Relaxed point defects in NdAsO4 (P21/c)

Each is one defect in a periodic cell, named by the atoms that it adds and removes. Nearby atoms may have rearranged, and its site needn't be the most stable one. Unless it was free, the lattice is the bulk crystal's, which may come from another functional.

One O vacancy (As16Nd16O63), relaxed in r2SCAN:
95
Lattice="-4.9021 7.1266 6.7056 4.9021 7.1266 -6.7056 -8.4801 -21.3798 -6.6818" pbc="T T T"
Nd -3.856 -13.164 -11.465
O -1.583 -6.358 -10.194
O -5.905 -16.677 -9.307
O -4.032 -12.193 -9.262
O -5.903 -9.512 -9.325
O 0.837 -2.454 -9.334
As -4.934 -8.257 -8.727
O -6.123 -14.215 -8.384
O -1.726 -3.517 -8.355
Nd -6.213 -11.754 -8.154
As -2.898 -4.695 -8.075
O -3.867 -8.646 -7.494
O -2.018 -6.004 -7.465
O -4.054 -4.31 -6.902
O 2.608 2.837 -6.879
O -4.042 -11.437 -6.824
O -6.28 -9.888 -6.605
O -8.26 -15.392 -6.01
O -8.289 -8.188 -5.966
O -1.581 -1.098 -6.033
O 0.251 1.524 -5.954
O -6.407 -12.709 -5.918
As -7.385 -16.684 -5.357
As -7.406 -9.518 -5.399
As -0.693 -2.396 -5.416
Nd 2.54 4.662 -5.283
Nd -4.119 -9.573 -5.228
Nd -4.119 -2.537 -5.225
O -8.585 -10.695 -5.128
O -1.855 -3.572 -5.08
O -8.552 -17.844 -4.994
As -5.451 -5.939 -4.963
O -4.2 -0.044 -5.019
O 2.435 7.104 -4.995
O -4.226 -7.202 -4.926
Nd -8.606 -13.162 -4.842
Nd -2.07 -6.041 -4.823
Nd -1.946 1.086 -4.835
As -5.34 -13.103 -4.674
As 1.327 1.171 -4.717
O 0.359 5.095 -4.167
O -6.354 -9.251 -4.12
O -4.444 -4.74 -4.133
O -6.317 -2.013 -4.131
O -6.578 -6.356 -3.671
O 0.232 0.776 -3.488
O 0.153 7.915 -3.484
O -2 -0.76 -3.255
O -8.724 -14.99 -3.233
O -8.765 -7.889 -3.228
O -8.856 -12.147 -2.643
O -2.205 -5.076 -2.596
O -4.038 -2.449 -2.647
O -2.131 1.999 -2.538
As -3.132 -1.146 -2.06
As -9.868 -8.272 -2.006
Nd -6.585 -8.154 -1.97
As -3.164 5.973 -2.033
Nd -6.566 -1.066 -1.885
Nd 0.089 6.071 -1.922
O -4.329 -7.111 -1.693
O -6.69 -3.513 -1.698
O -4.3 0.027 -1.738
O 0.039 3.637 -1.695
O 0.01 10.739 -1.687
O -10.965 -14.183 -1.636
Nd -11.078 -11.742 -1.564
Nd -4.433 -4.658 -1.556
Nd -4.372 2.48 -1.47
As -7.837 -4.692 -1.334
As -1.067 2.426 -1.309
As -1.149 9.559 -1.347
O -8.795 -8.634 -0.77
O -6.885 -5.978 -0.784
O -2.066 -1.457 -0.793
O -2.096 5.617 -0.78
O -0.029 1.219 -0.69
O -0.212 8.283 -0.734
O -2.196 2.78 -0.101
O -4.503 -2.792 0.081
O -4.436 4.292 0.137
O -11.168 -10.125 0.214
O -6.553 -1.119 0.717
O -4.672 1.504 0.748
As -5.615 -2.401 1.296
Nd -2.342 4.657 1.46
O -6.76 -3.588 1.652
O -2.403 7.126 1.672
As -3.634 1.167 2.018
O -9.291 -4.712 2.635
O -2.678 2.44 2.612
O -4.538 5.101 2.55
O -2.665 9.598 2.589
O -6.931 -0.754 3.485
Nd -4.754 6.056 4.794
